Relaxed structures: Fm-3m Xe(111) on P2/c GdTaO4(010)

5 cells of Xe(111) on 3 of GdTaO4(010), with [1-21] along [10-1]; the film is strained by +4.7% and −3.9% in the plane and +0.1% along its normal. The learned potential PET-MAD placed the film on the substrate, for up to three pairs of terminations. DFT then relaxed up to 6 Å on each side of the interface, with the rest of the substrate held and the rest of the film rigid, and the same atoms of each slab alone.

The interface (Gd24O96Ta24Xe30), relaxed in r2SCAN+rVV10:
174
Lattice="5.7599 5.2896 0 -9.663 5.2896 0 0 0 56" pbc="T T F"
O -1.125 2.881 7.154
O -8.229 5.063 7.152
O -3.088 5.063 7.152
O 2.053 5.063 7.152
O -5.646 8.17 7.154
O -0.506 8.17 7.154
Gd 0.153 1.325 8.109
Gd -4.369 6.614 8.109
Gd 0.772 6.614 8.109
Ta -7.25 3.969 8.258
Ta -2.109 3.969 8.258
Ta 3.032 3.969 8.258
O -3.481 2.725 8.996
O 1.66 2.725 8.996
O -5.875 5.21 8.999
O -0.734 5.21 8.999
O 4.407 5.21 8.999
O -2.862 8.015 8.996
O -1.086 2.581 9.805
O -8.27 5.353 9.804
O -3.129 5.353 9.804
O 2.012 5.353 9.804
O -5.608 7.87 9.805
O -0.467 7.87 9.805
Ta -2.416 1.322 10.492
Ta -6.938 6.612 10.492
Ta -1.797 6.612 10.492
Gd -4.677 3.968 10.843
Gd 0.464 3.968 10.843
Gd -4.058 9.258 10.843
O -3.6 2.136 11.674
O 1.541 2.136 11.674
O -5.756 5.798 11.676
O -0.615 5.798 11.676
O 4.526 5.798 11.676
O -2.981 7.426 11.674
O -0.925 3.185 12.567
O -8.429 4.75 12.567
O -3.288 4.75 12.567
O 1.853 4.75 12.567
O -5.447 8.474 12.567
O -0.306 8.474 12.567
Gd 0.155 1.322 13.394
Gd -4.367 6.612 13.394
Gd 0.774 6.612 13.394
Ta -7.247 3.967 13.787
Ta -2.106 3.967 13.787
Ta 3.035 3.967 13.787
O -3.44 2.689 14.505
O 1.701 2.689 14.505
O -5.913 5.245 14.505
O -0.772 5.245 14.505
O 4.369 5.245 14.505
O -2.821 7.979 14.505
O -1.082 2.6 15.178
O -8.272 5.334 15.178
O -3.131 5.334 15.178
O 2.01 5.334 15.178
O -5.604 7.89 15.178
O -0.463 7.89 15.178
Ta -2.416 1.322 15.896
Ta -6.938 6.612 15.896
Ta -1.797 6.612 15.896
Gd -4.677 3.967 16.29
Gd 0.464 3.967 16.29
Gd -4.058 9.257 16.29
O -3.597 2.105 17.116
O 1.544 2.105 17.116
O -5.756 5.829 17.116
O -0.615 5.829 17.116
O 4.526 5.829 17.116
O -2.978 7.394 17.116
O -0.925 3.185 18.029
O -8.429 4.75 18.029
O -3.288 4.75 18.029
O 1.853 4.75 18.029
O -5.447 8.474 18.029
O -0.306 8.474 18.029
Gd 0.155 1.322 18.855
Gd -4.367 6.612 18.855
Gd 0.774 6.612 18.855
Ta -7.247 3.967 19.249
Ta -2.106 3.967 19.249
Ta 3.035 3.967 19.249
O -3.44 2.689 19.966
O 1.701 2.689 19.966
O -5.913 5.245 19.966
O -0.772 5.245 19.966
O 4.369 5.245 19.966
O -2.821 7.979 19.966
O -1.082 2.6 20.64
O -8.272 5.334 20.64
O -3.131 5.334 20.64
O 2.01 5.334 20.64
O -5.604 7.89 20.64
O -0.463 7.89 20.64
Ta -2.416 1.322 21.358
Ta -6.938 6.612 21.358
Ta -1.797 6.612 21.358
Gd -4.677 3.967 21.751
Gd 0.464 3.967 21.751
Gd -4.058 9.257 21.751
O -3.597 2.105 22.578
O 1.544 2.105 22.578
O -5.756 5.829 22.578
O -0.615 5.829 22.578
O 4.526 5.829 22.578
O -2.978 7.394 22.578
O -0.938 3.16 23.51
O -8.415 4.775 23.505
O -3.274 4.774 23.51
O 1.867 4.774 23.503
O -5.46 8.449 23.505
O -0.319 8.449 23.504
Gd 0.156 1.322 24.339
Gd -4.368 6.611 24.339
Gd 0.774 6.611 24.338
Ta -2.106 3.966 24.708
Ta 3.034 3.967 24.702
Ta -1.487 9.255 24.702
O -3.43 2.698 25.394
O 1.71 2.702 25.392
O -5.921 5.229 25.391
O -0.782 5.234 25.394
O 4.361 5.232 25.389
O -2.813 7.99 25.39
O -1.042 2.578 26.201
O -8.314 5.361 26.19
O -3.172 5.353 26.201
O 1.971 5.358 26.187
O -5.563 7.86 26.19
O -0.426 7.863 26.188
Ta -6.938 6.609 26.919
Ta -1.799 6.61 26.919
Ta 3.344 6.61 26.919
Gd -4.684 3.957 27.142
Gd 0.471 3.974 27.144
Gd -4.058 9.255 27.132
O -3.399 2.369 28.055
O 1.759 2.386 28.054
O -5.973 5.542 28.055
O 4.315 5.544 28.051
O -0.818 5.559 28.056
O -2.771 7.675 28.051
Xe 1.967 4.959 30.66
Xe -0.454 8.232 30.684
Xe 0.625 0.676 30.91
Xe -2.134 3.962 30.921
Xe -4.854 7.237 30.925
Xe -1.873 1.428 34.375
Xe 2.394 2.561 34.419
Xe -4.573 4.638 34.432
Xe -0.346 5.69 34.41
Xe -2.995 8.888 34.45
Xe -0.085 3.202 37.956
Xe 4.151 4.26 37.956
Xe -7.035 5.317 37.956
Xe -2.798 6.375 37.956
Xe 1.438 7.433 37.956
Xe 0.311 0.733 41.491
Xe -2.402 3.907 41.491
Xe 1.835 4.965 41.491
Xe -5.115 7.081 41.491
Xe -0.878 8.139 41.491
Xe -2.162 1.377 45.07
Xe 2.075 2.435 45.07
Xe -4.875 4.55 45.07
Xe -0.638 5.608 45.07
Xe -3.351 8.782 45.07
Xe -0.418 3.082 48.687
Xe 3.818 4.14 48.687
Xe -7.368 5.198 48.687
Xe -3.132 6.256 48.687
Xe 1.105 7.314 48.687

The strained slab of Fm-3m Xe(111) alone (Xe30), relaxed in r2SCAN+rVV10:
30
Lattice="5.7599 5.2896 0 -9.663 5.2896 0 0 0 32" pbc="T T F"
Xe 2.078 5.128 7.038
Xe -0.651 8.288 7.035
Xe 0.554 0.892 7.062
Xe -2.163 4.067 7.066
Xe -4.878 7.235 7.063
Xe -1.912 1.519 10.649
Xe -0.39 5.75 10.644
Xe 2.324 2.577 10.653
Xe -4.637 4.684 10.651
Xe -3.105 8.921 10.653
Xe -0.138 3.224 14.233
Xe 4.099 4.282 14.233
Xe -7.088 5.34 14.233
Xe -2.851 6.397 14.233
Xe 1.386 7.455 14.233
Xe 0.259 0.755 17.769
Xe -2.454 3.929 17.769
Xe 1.782 4.987 17.769
Xe -5.168 7.103 17.769
Xe -0.931 8.161 17.769
Xe -2.214 1.399 21.348
Xe 2.022 2.457 21.348
Xe -4.927 4.572 21.348
Xe -0.691 5.63 21.348
Xe -3.404 8.804 21.348
Xe -0.471 3.104 24.965
Xe 3.765 4.162 24.965
Xe -7.421 5.22 24.965
Xe -3.184 6.278 24.965
Xe 1.052 7.336 24.965
